Crystal record: La2AgSi3 (P-6m2)

The starting structure is a guess, made by putting other elements into another crystal's structure, and relaxing or resizing it with learned potentials.

Our DFT code relaxed the cell in r2SCAN, with our DFT code's soft PAW datasets, plane waves to 500 eV, Gaussian smearing of 0.1 eV. A copy was also relaxed with PBEsol (our DFT code).

Computing times, on virtual CPUs of a shared AMD EPYC server
Method | k-points | One run
r2SCAN (our DFT code) | 10×10×5 | 43 s on 1 CPU
PBEsol (our DFT code) | 10×10×5 | 23 s on 1 CPU
MS1 (VASP) | 10×10×5 | not given
HSE06 (our DFT code) | 8×8×4 | 78 s on 4 CPUs
One run is the wall time to compute the 6-atom cell from scratch, at fixed geometry with those k-points, plus any analysis of its bands, orbitals and charges, which differs between methods.

The plasma energy is the unscreened one, from the bands' slopes on the Fermi surface, which was sampled on a fine grid of its own, and not on the k-mesh. It is not the plasmon's energy, which is shifted by transitions between bands. Among metals that have been measured, Drude fits to optical data mostly come within 10% of such values for simple and noble metals. They are up to about 40% lower for transition metals and their compounds, and lower still for strongly correlated ones. The mean over directions is a root mean square, and can be far from the value in any one direction: here the values in the basal plane and along c differ by a factor of up to 2.6. The resistivity is only the part that phonons cause in a perfect, ordered crystal, by the Boltzmann equation with harmonic phonons and no thermal expansion. In tests, half of 74 compounds measured 1.1 to 2 times r2SCAN's value, or 1.2 to 2.1 times PBEsol's, in part from their defects. A quarter measured more, carbides often several times as much, and a few about a third less than was computed. The mean over directions is the inverse of the mean conductivity, and is near a polycrystal's value.

data_La2AgSi3
_symmetry_space_group_name_H-M 'P-6m2'
_symmetry_Int_Tables_number 187
_cell_length_a 4.26
_cell_length_b 4.26
_cell_length_c 8.702
_cell_angle_alpha 90
_cell_angle_beta 90
_cell_angle_gamma 120
loop_
_atom_site_label
_atom_site_fract_x
_atom_site_fract_y
_atom_site_fract_z
Si1 0.3333 0.6667 0.5
Si2 0.6667 0.3333 0
Si3 0.6667 0.3333 0.5
Ag1 0.3333 0.6667 0
La1 0 0 0.2539

Method | Formation energy (eV/atom) | Volume per atom (Å³) | Resistivity from phonons at 300 K (mean over directions), in μΩ cm | Drude plasma energy (mean over directions), in eV
r2SCAN | −0.657 | 22.80 | 58.0 | 3.81
PBEsol | −0.660 | 21.95 | 54.3 | 3.70

It has no band gap in r2SCAN, and the states at the Fermi level are mainly La d and Si p. It has none in HSE06 either. MS2 in the program GPAW has no result, as it didn't converge within the allowed steps.

At 0 K, r2SCAN finds no imaginary vibration in a supercell of 192 atoms.